Relaxed structures: Fm-3m Ar(111) on I-42m Zr3GeO8(101)

5 cells of Ar(111) on 2 of Zr3GeO8(101), with [1-21] along [11-1]; the film is strained by +4.6% and −4.3% in the plane and +0.1% along its normal. The learned potential PET-MAD placed the film on the substrate, for up to three pairs of terminations. DFT then relaxed up to 6 Å on each side of the interface, with the rest of the substrate held and the rest of the film rigid, and the same atoms of each slab alone.

The interface (Ar35Ge8O64Zr24), relaxed in r2SCAN+rVV10:
131
Lattice="-2.5044 5.7962 0 -7.5133 -5.7962 0 0 0 53.76" pbc="T T F"
O -6.049 -4.272 7.423
O -3.545 1.524 7.423
O -6.565 -0.954 7.757
O -1.557 -0.954 7.757
Zr -7.223 -2.787 8.087
Zr -4.718 3.009 8.087
O -8.833 -1.387 8.76
O -3.824 -1.387 8.76
Zr -7.557 0.457 8.79
Zr -2.548 0.457 8.79
O -5.943 1.756 9.253
O -0.934 1.756 9.253
O -6.079 -2.951 9.714
O -3.574 2.845 9.714
Ge -4.907 -1.658 10.114
Ge -2.403 4.138 10.114
O -6.035 -0.433 10.671
O -1.026 -0.433 10.671
O -8.491 0.383 10.68
O -3.483 0.383 10.68
Zr -7.524 -4.151 11.192
Zr -5.02 1.646 11.192
O -8.901 -2.191 11.444
O -3.892 -2.191 11.444
O -6.55 -2.633 12.221
O -4.046 3.163 12.221
Zr -7.498 -0.692 12.348
Zr -2.49 -0.692 12.348
O -6.53 1.228 12.5
O -1.521 1.228 12.5
O -8.949 0.769 13.225
O -3.94 0.769 13.225
Zr -5.009 -3.054 13.464
Zr -2.504 2.743 13.464
O -8.499 -1.77 13.942
O -3.49 -1.77 13.942
O -6.078 -0.921 14.034
O -3.573 4.875 14.034
Ge -7.513 -5.411 14.594
Ge -5.009 0.386 14.594
O -5.994 -3.256 15.245
O -6.078 1.693 15.153
O -1.069 1.692 15.153
O -3.49 2.541 15.245
Zr -7.513 -1.971 15.723
Zr -5.009 3.825 15.723
O -8.949 0.002 15.963
O -3.94 0.002 15.963
O -6.528 -0.457 16.682
O -1.519 -0.457 16.682
Zr -7.513 1.468 16.852
Zr -2.504 1.468 16.852
O -4.023 -2.404 17.023
O -1.519 3.392 17.023
O -6.444 -2.863 17.742
O -3.94 2.933 17.742
Zr -5.009 -0.889 17.981
Zr -2.504 4.907 17.981
O -8.499 0.395 18.459
O -3.49 0.395 18.459
O -6.078 1.243 18.552
O -1.069 1.243 18.552
Ge -7.513 -3.246 19.111
Ge -5.009 2.55 19.111
O -8.586 -1.959 19.686
O -3.577 -1.96 19.686
O -6.004 -1.035 19.814
O -3.498 4.764 19.813
O -6.292 -3.63 20.325
Zr -7.557 0.253 20.262
Zr -2.547 0.255 20.263
O -3.783 2.167 20.321
O -6.459 1.705 21.32
O -1.45 1.707 21.324
Zr -5.028 -2.178 21.355
Zr -2.524 3.62 21.355
O -9.03 -0.28 21.571
O -4.024 -0.283 21.564
O -1.447 -0.767 22.45
O -6.459 -0.768 22.46
Zr -7.637 -4.777 22.728
Zr -5.136 1.012 22.726
O -6.148 -3.357 22.8
O -3.652 2.441 22.793
O -8.904 -2.208 23.35
O -3.89 -2.213 23.344
Ge -2.517 -1.15 23.848
Ge -7.533 -1.147 23.861
O -8.436 0.323 24.316
O -3.433 0.312 24.288
Zr -5.201 -3.494 24.505
O -5.976 1.282 24.494
O -0.979 1.276 24.492
Zr -2.708 2.293 24.497
O -6.541 -1.958 25.058
O -4.027 3.842 25.051
Ar -4.038 -2.178 27.146
Ar -3.326 1.413 27.377
Ar -6.872 0.185 27.708
Ar -7.421 -3.308 27.942
Ar -2.798 4.854 27.874
Ar -5.356 1.976 30.599
Ar -2.412 -0.342 30.728
Ar -5.826 -1.557 30.81
Ar -8.81 0.732 30.885
Ar -1.842 3.079 30.91
Ar -4.871 -3.488 33.826
Ar -7.876 -1.17 33.826
Ar -4.37 -0.011 33.826
Ar -0.864 1.149 33.826
Ar -3.869 3.467 33.826
Ar -7.042 -3.102 36.819
Ar -3.535 -1.943 36.819
Ar -6.541 0.376 36.819
Ar -3.035 1.535 36.819
Ar -2.534 5.013 36.819
Ar -5.706 -1.556 39.812
Ar -2.2 -0.397 39.812
Ar -8.711 0.762 39.812
Ar -5.205 1.921 39.812
Ar -1.699 3.081 39.812
Ar -4.655 -3.452 42.976
Ar -7.66 -1.133 42.976
Ar -4.154 0.026 42.976
Ar -0.648 1.185 42.976
Ar -3.653 3.503 42.976
Ar -6.924 -3.058 46.073
Ar -3.418 -1.899 46.073
Ar -6.423 0.419 46.073
Ar -2.917 1.578 46.073
Ar -2.416 5.056 46.073

The strained slab of Fm-3m Ar(111) alone (Ar35), relaxed in r2SCAN+rVV10:
35
Lattice="-2.5044 5.7962 0 -7.5133 -5.7962 0 0 0 32" pbc="T T F"
Ar -7.436 -3.126 6.668
Ar -3.925 -1.968 6.678
Ar -6.948 0.345 6.668
Ar -3.433 1.513 6.667
Ar -2.942 4.989 6.672
Ar -5.681 1.899 9.747
Ar -6.678 -5.045 9.751
Ar -6.184 -1.579 9.755
Ar -2.675 -0.415 9.76
Ar -2.175 3.06 9.759
Ar -7.499 -1.297 13.087
Ar -3.993 -0.138 13.087
Ar -0.487 1.021 13.087
Ar -6.998 2.181 13.087
Ar -3.492 3.34 13.087
Ar -6.665 -3.229 16.08
Ar -3.158 -2.07 16.08
Ar -6.164 0.248 16.08
Ar -2.658 1.408 16.08
Ar -2.157 4.885 16.08
Ar -5.329 -1.684 19.073
Ar -1.823 -0.524 19.073
Ar -8.334 0.635 19.073
Ar -4.828 1.794 19.073
Ar -1.322 2.953 19.073
Ar -7.784 -4.738 22.237
Ar -7.283 -1.261 22.237
Ar -3.777 -0.102 22.237
Ar -6.782 2.217 22.237
Ar -3.276 3.376 22.237
Ar -6.547 -3.186 25.333
Ar -3.041 -2.027 25.333
Ar -9.552 -0.867 25.333
Ar -6.046 0.292 25.333
Ar -2.54 1.451 25.333

The interface (Ar35Ge8O64Zr24), relaxed in r2SCAN+rVV10:
131
Lattice="-2.5044 5.7962 0 -7.5133 -5.7962 0 0 0 53.76" pbc="T T F"
O -9.013 -0.869 7.297
O -4.004 -0.869 7.297
Zr -7.682 0.657 7.884
Zr -2.673 0.657 7.884
O -5.968 1.69 7.854
O -0.959 1.69 7.854
O -5.909 -3.159 8.068
O -3.405 2.637 8.068
Ge -4.996 -1.688 8.501
Ge -2.491 4.108 8.501
O -6.359 -0.617 9.015
O -1.35 -0.617 9.015
Zr -7.626 -3.873 9.635
O -8.642 0.505 9.571
O -3.633 0.505 9.571
Zr -5.121 1.923 9.635
O -8.938 -2.076 9.906
O -3.929 -2.076 9.906
O -6.524 -2.57 10.794
O -4.02 3.226 10.794
Zr -7.524 -0.675 11.016
Zr -2.515 -0.675 11.016
O -6.457 1.243 11.038
O -1.448 1.243 11.038
O -8.793 0.784 12.025
O -3.784 0.784 12.025
Zr -5.043 -3.097 12.103
Zr -2.538 2.7 12.103
O -8.499 -1.77 12.58
O -3.49 -1.77 12.58
O -6.078 -0.921 12.673
O -3.573 4.875 12.673
Ge -7.513 -5.411 13.232
Ge -5.009 0.386 13.232
O -6.078 1.693 13.791
O -1.069 1.692 13.791
O -5.994 -3.256 13.884
O -3.49 2.541 13.884
Zr -7.513 -1.971 14.361
Zr -5.009 3.825 14.361
O -8.949 0.002 14.601
O -3.94 0.002 14.601
O -6.528 -0.457 15.32
O -1.519 -0.457 15.32
Zr -7.513 1.468 15.491
Zr -2.504 1.468 15.491
O -4.023 -2.404 15.661
O -1.519 3.392 15.661
O -6.444 -2.863 16.38
O -3.94 2.933 16.38
Zr -5.009 -0.889 16.62
Zr -2.504 4.907 16.62
O -8.499 0.395 17.097
O -3.49 0.395 17.097
O -6.078 1.243 17.19
O -1.069 1.243 17.19
Ge -7.513 -3.246 17.749
Ge -5.009 2.55 17.749
O -8.582 -1.94 18.308
O -3.573 -1.94 18.308
O -5.994 -1.091 18.401
O -3.49 4.705 18.401
Zr -7.513 0.193 18.878
Zr -2.504 0.193 18.878
O -6.444 -3.629 19.118
O -3.94 2.167 19.118
O -6.526 1.702 19.845
O -1.516 1.702 19.842
Zr -4.995 -2.168 20.002
Zr -2.491 3.626 20
O -9.052 -0.228 20.125
O -4.044 -0.227 20.126
O -6.399 -0.675 20.906
O -1.39 -0.679 20.902
Zr -7.522 -4.513 21.158
Zr -5.023 1.282 21.165
O -5.99 -3.243 21.664
O -8.542 -2.431 21.682
O -3.533 -2.433 21.685
O -3.485 2.548 21.661
Ge -7.418 -1.198 22.24
Ge -2.409 -1.199 22.237
O -8.594 0.09 22.632
O -3.591 0.082 22.632
O -5.951 1.174 23.104
O -0.944 1.163 23.085
Zr -2.541 2.483 23.544
Zr -5.058 -3.309 23.555
O -6.332 -1.479 23.588
O -3.834 4.309 23.589
Zr -9.74 -0.072 24.272
Zr -4.722 -0.066 24.283
O -9.06 -1.905 24.566
O -4.072 -1.906 24.601
O -6.069 -4.367 24.914
O -3.523 1.417 24.916
Ar -6.268 0.179 26.799
Ar -1.015 -0.57 26.933
Ar -7.686 -2.867 27.733
Ar -4.012 -2.268 28.095
Ar -3.428 1.645 28.273
Ar -8.709 0.308 29.786
Ar -2.312 -0.663 30.993
Ar -5.957 -1.975 31.103
Ar -5.509 1.581 31.152
Ar -1.906 2.876 31.21
Ar -7.399 -3.434 34.117
Ar -3.893 -2.275 34.117
Ar -6.898 0.044 34.117
Ar -3.392 1.203 34.117
Ar -2.891 4.681 34.117
Ar -6.064 -1.888 37.11
Ar -2.557 -0.729 37.11
Ar -9.069 0.43 37.11
Ar -5.563 1.589 37.11
Ar -2.057 2.749 37.11
Ar -5.229 -3.82 40.102
Ar -8.234 -1.502 40.102
Ar -4.728 -0.343 40.102
Ar -1.222 0.817 40.102
Ar -4.227 3.135 40.102
Ar -7.183 -3.398 43.267
Ar -3.677 -2.238 43.267
Ar -6.682 0.08 43.267
Ar -3.176 1.239 43.267
Ar -2.675 4.717 43.267
Ar -5.946 -1.845 46.363
Ar -2.44 -0.686 46.363
Ar -8.951 0.474 46.363
Ar -5.445 1.633 46.363
Ar -1.939 2.792 46.363

The interface (Ar35Ge8O64Zr24), relaxed in r2SCAN+rVV10:
131
Lattice="-2.5044 5.7962 0 -7.5133 -5.7962 0 0 0 53.76" pbc="T T F"
O -6.452 -3.133 7.349
O -3.948 2.664 7.349
Ge -5.454 -2.103 8.287
Ge -2.949 3.693 8.287
O -5.932 -0.425 8.472
O -0.923 -0.425 8.472
O -8.427 0.328 8.555
O -3.419 0.328 8.555
Zr -7.422 -4.327 8.889
O -8.853 -2.368 8.909
O -3.844 -2.368 8.909
Zr -4.917 1.469 8.889
O -6.398 -2.605 9.858
O -3.894 3.191 9.858
Zr -7.533 -0.625 10.018
Zr -2.524 -0.625 10.018
O -6.496 1.213 10.315
O -1.487 1.213 10.315
O -8.97 0.801 10.991
O -3.962 0.801 10.991
Zr -4.951 -3.103 11.288
Zr -2.447 2.693 11.288
O -8.459 -1.792 11.633
O -3.451 -1.792 11.633
O -6.064 -0.944 11.832
O -3.559 4.852 11.832
Ge -7.527 -5.424 12.351
Ge -5.022 0.372 12.351
O -6.078 1.693 12.916
O -1.069 1.692 12.916
O -5.994 -3.256 13.008
O -3.49 2.541 13.008
Zr -7.513 -1.971 13.486
Zr -5.009 3.825 13.486
O -8.949 0.002 13.726
O -3.94 0.002 13.726
O -6.528 -0.457 14.445
O -1.519 -0.457 14.445
Zr -7.513 1.468 14.615
Zr -2.504 1.468 14.615
O -4.023 -2.404 14.786
O -1.519 3.392 14.786
O -6.444 -2.863 15.505
O -3.94 2.933 15.505
Zr -5.009 -0.889 15.745
Zr -2.504 4.907 15.745
O -8.499 0.395 16.222
O -3.49 0.395 16.222
O -6.078 1.243 16.315
O -1.069 1.243 16.315
Ge -7.513 -3.246 16.874
Ge -5.009 2.55 16.874
O -8.582 -1.94 17.433
O -3.573 -1.94 17.433
O -5.994 -1.091 17.526
O -3.49 4.705 17.526
Zr -7.513 0.193 18.003
Zr -2.504 0.193 18.003
O -6.444 -3.629 18.243
O -3.94 2.167 18.243
O -6.528 1.707 18.962
O -1.519 1.707 18.962
Zr -5.009 -2.164 19.133
Zr -2.504 3.632 19.133
O -9.032 -0.24 19.303
O -4.023 -0.24 19.303
O -6.48 -0.705 19.977
O -1.472 -0.706 19.978
Zr -7.474 -4.486 20.265
Zr -4.97 1.309 20.264
O -5.969 -3.223 20.751
O -3.468 2.576 20.75
O -8.601 -2.361 20.891
O -3.592 -2.361 20.895
Ge -7.611 -0.95 21.305
Ge -2.601 -0.951 21.307
O -8.757 0.263 21.868
O -3.749 0.263 21.865
O -6.185 1.052 21.953
O -1.171 1.053 21.953
Zr -4.95 -3.271 22.606
Zr -2.447 2.521 22.601
O -6.554 -1.483 22.676
O -4.054 4.319 22.684
O -9.118 -1.59 23.623
O -4.108 -1.584 23.633
Zr -5.305 0.221 23.647
Zr -0.294 0.22 23.651
O -6.367 -3.902 23.922
O -3.867 1.895 23.906
O -6.281 1.842 24.385
O -1.277 1.836 24.383
Zr -7.45 -2.268 24.465
Zr -4.942 3.529 24.475
O -1.261 -0.852 25.162
O -6.294 -0.838 25.153
Ar -3.891 -1.447 27.215
Ar -3.83 2.027 27.213
Ar -8.096 -2.418 27.412
Ar -7.551 1.147 27.54
Ar -0.769 -0.06 28.249
Ar -6.042 -0.851 30.241
Ar -5.495 2.667 30.608
Ar -1.945 3.782 30.939
Ar -6.48 -4.28 31.002
Ar -2.675 0.341 31.078
Ar -5.039 -2.61 33.949
Ar -8.045 -0.292 33.949
Ar -4.538 0.868 33.949
Ar -1.032 2.027 33.949
Ar -4.037 4.345 33.949
Ar -7.21 -2.224 36.942
Ar -3.704 -1.064 36.942
Ar -0.197 0.095 36.942
Ar -6.709 1.254 36.942
Ar -3.203 2.413 36.942
Ar -6.375 -4.156 39.934
Ar -5.874 -0.678 39.934
Ar -2.368 0.481 39.934
Ar -5.373 2.8 39.934
Ar -1.867 3.959 39.934
Ar -8.329 -3.733 43.099
Ar -4.823 -2.574 43.099
Ar -7.828 -0.255 43.099
Ar -4.322 0.904 43.099
Ar -3.821 4.382 43.099
Ar -7.092 -2.18 46.195
Ar -3.586 -1.021 46.195
Ar -0.08 0.138 46.195
Ar -6.591 1.297 46.195
Ar -3.085 2.457 46.195
